Relaxed surfaces of CsNb3O8 (Cmcm)

Miller indices refer to the conventional cell with roughly a = 3.8 Å, b = 22.7 Å, c = 8.9 Å. A slab's termination, or an adsorbate's site, needn't be the most stable one. Unless it was free, the lattice is the bulk crystal's, which may come from another functional.

A (131) slab (8 Cs, 24 Nb and 64 O atoms), relaxed in r2SCAN with the first 36 atoms held:
96
Lattice="9.9262 0 0 2.1954 12.4588 0 0 0 28.5633" pbc="T T F"
Cs 2.847 0.596 11.995
O 9.856 4.255 12.367
O 4.311 10.049 12.532
Nb 6.219 3.521 12.633
Nb 8.542 6.114 12.634
O 7.241 7.379 12.628
O 4.881 5.08 12.747
Nb 3.579 6.345 12.742
Nb 5.903 8.938 12.743
O 7.811 2.41 12.844
O 2.266 8.204 13.008
Cs 9.274 11.863 13.38
O 0.414 1.511 13.584
O 9.844 6.92 13.608
O 6.841 10.057 13.697
Nb 9.402 2.96 13.832
O 7.811 4.863 13.991
O 4.893 7.741 13.998
O 5.765 3.227 14.566
O 2.847 6.105 14.572
Nb 11.182 8.007 14.731
O 3.817 0.911 14.866
O 0.814 4.047 14.955
O 10.244 9.457 14.979
Cs 3.579 11.563 15.183
O 8.392 2.764 15.555
O 2.847 8.558 15.72
Nb 4.755 2.03 15.821
Nb 7.079 4.623 15.822
O 5.777 5.888 15.816
O 3.417 3.589 15.935
Nb 2.116 4.854 15.93
Nb 4.439 7.446 15.93
O 6.347 0.919 16.032
O 10.729 6.712 16.196
Cs 7.811 10.372 16.568
O 3.595 10.932 7.074
O 4.288 8.157 8.127
O 8.958 6.265 8.31
Nb 4.439 10.062 8.298
O 6.328 10.526 8.269
O 6.894 3.984 8.378
Cs 4.398 2.505 8.635
O 9.084 8.935 9.029
O 4.158 5.309 9.218
O 1.418 5.771 9.308
Nb 7.817 5.071 9.367
Nb 10.188 7.291 9.416
O 6.59 6.715 9.484
Nb 4.777 6.895 9.508
Nb 7.685 10.079 9.56
O 9.344 3.91 9.729
O 3.63 10.423 9.942
Cs 8.762 0.9 10.027
O 8.375 11.596 10.125
O 1.666 8.419 10.181
O 1.943 2.911 10.408
Nb 1.028 4.388 10.652
O 9.344 6.569 10.891
O 6.615 9.392 10.923
O 4.304 7.557 11.303
O 7.256 4.748 11.355
Nb 2.668 9.518 11.507
O 5.278 2.411 11.669
O 2.268 5.502 11.841
O 11.539 10.845 11.904
O 9.046 0.122 16.659
O 8.39 5.465 16.723
O 5.38 8.557 16.895
Nb 7.99 1.449 17.056
O 3.402 6.22 17.208
O 6.354 3.41 17.26
O 4.044 1.576 17.64
O 1.314 4.399 17.673
Nb 9.63 6.58 17.912
O 8.715 8.057 18.155
O 8.992 2.549 18.383
O 4.478 11.83 18.438
Cs 1.896 10.068 18.536
O 7.028 0.545 18.621
O 1.314 7.057 18.835
Nb 2.973 0.889 19.003
Nb 10.397 3.677 19.147
Nb 5.881 4.072 19.056
O 4.068 4.253 19.079
Nb 2.841 5.897 19.197
O 9.24 5.196 19.255
O 6.5 5.659 19.345
O 1.574 2.032 19.534
Cs 6.26 8.463 19.929
O 3.764 6.983 20.185
O 4.33 0.442 20.294
Nb 6.22 0.905 20.266
O 1.7 4.703 20.254
O 6.37 2.81 20.436
O 7.063 0.036 21.489

A (112) slab (8 Cs, 24 Nb and 64 O atoms), relaxed in r2SCAN with the first 38 atoms held:
96
Lattice="11.4449 0 0 -1.2694 11.8534 0 0 0 27.8596" pbc="T T F"
Nb 5.689 5.924 11.767
O 9.086 9.632 11.967
O 3.984 2.073 12.054
Cs 0.075 0.554 12.445
O 6.883 2.373 12.44
O 1.724 4.075 12.418
Nb 7.688 8.697 12.429
O 9.721 3.012 12.536
O 4.562 4.714 12.513
Cs -0.075 6.533 12.508
Nb 2.487 10.243 12.524
O 7.461 5.014 12.9
O 1.089 9.308 12.986
Nb 5.755 1.162 13.187
Nb 3.122 3.439 13.244
O 5.922 7.175 13.292
O 8.593 7.461 13.64
O 3.927 9.277 13.632
O 2.715 11.726 13.858
O 6.826 9.597 14.002
O 6.883 0.193 14.228
O 2.218 2.009 14.219
O 4.888 2.295 14.568
Nb 7.688 6.031 14.615
Nb 5.055 8.308 14.673
O 9.721 0.162 14.873
O 3.349 4.456 14.96
O 6.248 4.756 15.346
O 1.089 6.458 15.324
Nb 7.053 11.08 15.335
Nb 3.122 0.773 15.43
Cs 10.885 2.937 15.351
O 9.086 5.395 15.442
O 3.927 7.097 15.419
Cs -0.71 8.916 15.414
O 6.826 7.398 15.806
O 0.455 11.691 15.892
Nb 5.121 3.546 16.093
O 9.3 1.488 7.548
O 6.542 2.662 7.959
O 4.502 4.807 8.123
O 7.446 5.726 8.114
O 2.385 7.942 8.193
Nb 7.955 1.459 8.617
Nb 6.125 4.402 8.559
Cs 0.048 9.768 8.731
Cs 1.495 4.478 8.99
O 4.906 9.111 8.997
O 9.75 7.436 9.131
O 6.45 11.544 9.227
O 5.024 0.057 9.321
O 2.685 1.814 9.413
Nb 8.463 6.381 9.636
Nb 3.224 7.839 9.73
O 8.436 2.44 10.131
Nb 5.096 10.474 10.124
Nb 3.779 0.904 10.438
O 6.484 4.567 10.447
O 4.76 6.661 10.408
O 9.266 5.004 10.588
O 2.03 6.938 10.691
O 3.264 9.484 10.878
O 7.44 7.197 11.035
O 1.449 11.417 11.23
O 6.252 9.667 11.378
Nb 8.309 3.581 11.721
O 4.238 11.743 11.776
Nb 2.502 5.889 16.139
O 5.303 9.58 16.084
O 3.289 11.657 16.482
O 8.092 9.906 16.629
O 3.37 2.273 16.825
O 6.277 11.839 16.981
O 8.78 2.532 17.169
O 1.545 4.466 17.271
O 4.326 4.903 17.412
Nb 7.031 8.566 17.422
O 6.05 2.809 17.451
O 2.374 7.03 17.729
Nb 4.445 10.849 17.735
Nb 7.586 1.631 18.13
Nb 2.347 3.089 18.224
O 8.125 7.656 18.447
O 5.787 9.413 18.539
O 3.091 9.78 18.633
O 1.06 2.034 18.728
O 5.904 0.359 18.862
Cs 9.315 4.992 18.869
Cs 9.493 11.555 19.129
Nb 2.855 8.011 19.243
Nb 4.686 5.069 19.301
O 8.425 1.528 19.667
O 3.364 3.745 19.746
O 6.308 4.664 19.736
O 4.268 6.808 19.9
O 1.51 7.982 20.312

A (151) slab (8 Cs, 24 Nb and 64 O atoms), relaxed in r2SCAN with the first 44 atoms held:
96
Lattice="9.9262 0 0 3.6589 14.3096 0 0 0 28.5672" pbc="T T F"
O 7.238 12.023 11.93
O 7.572 1.761 11.957
Cs 10.006 3.593 12.051
O 2.857 8.547 12.144
O 10.738 6.642 12.197
Nb 9.146 7.773 12.239
Nb 5.647 13.842 12.509
O 3.341 5.601 12.719
O 7.808 9.267 12.698
Nb 11.469 10.3 12.818
Nb 6.506 10.501 12.974
O 1.05 0.891 13.073
O 10.168 11.535 13.094
Nb 2.403 6.959 13.283
O 5.193 12.254 13.648
Nb 8.83 13.028 13.553
O 7.238 14.159 13.595
Cs 4.311 2.899 13.741
O 6.744 4.73 13.835
O 10.738 8.778 13.862
O 2.845 10.869 13.947
O 8.693 7.055 14.058
O 7.82 11.582 14.51
O 3.741 7.768 14.62
O 5.775 9.859 14.705
O 9.768 13.907 14.732
Cs 8.542 1.429 14.826
O 11.319 6.384 14.919
O 9.274 4.479 14.973
Nb 7.683 5.609 15.015
Nb 4.183 11.679 15.284
O 1.878 3.437 15.494
O 6.344 7.103 15.474
Nb 10.006 8.136 15.593
Nb 5.043 8.337 15.75
O 13.171 13.037 15.848
O 8.705 9.371 15.869
Nb 10.866 4.795 16.059
Nb 7.366 10.865 16.328
O 3.729 10.09 16.424
O 5.775 11.995 16.37
Cs 2.847 0.735 16.516
O 5.281 2.567 16.611
O 9.274 6.614 16.638
Cs 7.34 7.895 8.127
O 9.811 9.345 8.159
O 2.975 2.044 8.548
O 11.911 11.509 8.67
O 7.399 13.4 8.87
O 7.11 10.443 9.344
Nb 10.773 10.058 9.405
Nb 3.835 0.895 9.507
O 2.37 8.868 9.46
O 4.363 10.731 9.518
O 5.721 1.422 9.665
O 4.948 7.735 9.955
O 9.571 11.629 9.967
Nb 7.775 11.885 10.015
Nb 3.233 12.181 9.977
O 12.053 13.914 10.073
Nb 3.949 9.065 10.501
Nb 6.967 0.538 10.834
O 4.674 13.115 10.928
Cs 5.761 5.169 10.979
O 8.182 6.883 11.078
O 3.019 0.742 11.156
O 12.304 11.147 11.247
O 10.188 9.257 11.263
O 9.438 13.804 11.822
O 5.186 9.908 11.912
O 7.074 4.833 16.745
O 11.326 8.73 16.655
O 4.209 7.49 17.32
O 6.324 9.38 17.304
O 9.834 3.586 17.411
O 8.33 11.754 17.489
O 1.912 5.523 17.639
Cs 10.752 13.468 17.588
Nb 5.887 3.79 17.733
Nb 2.637 9.573 18.066
O 4.459 4.724 18.494
Nb 3.353 6.456 18.59
Nb 8.737 6.753 18.553
O 6.941 7.008 18.6
O 11.564 10.902 18.612
O 7.132 2.906 18.902
O 2.223 7.906 19.049
Nb 9.018 3.432 19.06
O 4.216 9.769 19.107
O 9.402 8.195 19.224
Nb 5.739 8.58 19.162
O 9.113 5.237 19.697
O 4.602 7.129 19.897
O 9.879 2.283 20.019
O 6.702 9.293 20.408
Cs 9.172 10.742 20.44

A (111) slab (6 Cs, 18 Nb and 48 O atoms), relaxed in r2SCAN with the first 28 atoms held:
72
Lattice="9.9262 0 0 0.7318 11.4214 0 0 0 27.6909" pbc="T T F"
Nb 9.719 7.717 11.834
O 6.347 4.491 12.001
O 1.384 5.846 12.212
Nb 7.939 2.62 12.379
O 8.877 1.159 12.546
O 1.384 8.521 12.63
Cs 6.347 10.501 12.938
O 4.302 3.081 13.009
Nb 2.975 7.513 13.142
O 9.277 3.977 13.154
O 4.314 5.985 13.467
O 9.265 6.883 13.602
O 3.914 8.854 13.746
Nb 5.615 4.771 13.826
O 2.354 0.941 13.945
Nb 0.652 5.023 13.865
O 6.929 2.912 14.089
O 1.953 3.81 14.224
Nb 3.292 2.282 14.549
O 6.917 5.818 14.537
O 1.965 6.714 14.682
Cs 10.578 10.716 14.753
O 4.883 1.273 15.061
O 7.317 8.636 15.145
Nb 8.255 7.175 15.312
O 4.883 3.949 15.478
O 9.847 5.304 15.69
Nb 6.475 2.078 15.857
O 0.538 7.551 7.112
O 3.31 7.542 8.361
Nb 1.42 7.131 8.527
O 1.247 5.27 8.983
Cs 7.222 11.387 9.13
O 6.102 6.376 9.539
O 5.952 3.627 9.599
Nb 4.673 7.606 9.712
O 5.334 9.232 9.762
O 0.668 7.955 10.023
O 3.987 1.509 10.239
Nb 7.234 4.991 10.41
O 8.368 3.487 10.623
O 3.615 4.476 10.661
Nb 1.801 4.595 10.701
O 8.551 6.236 10.931
Nb 4.849 2.855 10.956
O 1.258 2.979 10.968
Cs 1.511 0.01 11.138
O 3.67 7.403 11.263
O 6.368 1.792 11.605
O 8.658 9.093 11.815
O 7.535 0.702 15.876
O 9.826 8.003 16.086
O 2.597 2.392 16.428
Cs 4.757 9.785 16.553
O 5.009 6.816 16.723
Nb 1.419 6.94 16.735
O 7.643 3.559 16.76
Nb 4.467 5.2 16.99
O 2.652 5.319 17.03
O 7.825 6.307 17.068
Nb 8.959 4.804 17.28
O 2.281 8.286 17.452
O 5.599 1.84 17.668
O 0.933 0.563 17.929
Nb 1.595 2.188 17.979
O 10.241 6.167 18.091
O 10.092 3.419 18.152
Cs 9.703 9.829 18.561
O 5.02 4.525 18.708
Nb 4.847 2.664 19.163
O 2.957 2.253 19.33
O 5.729 2.244 20.579
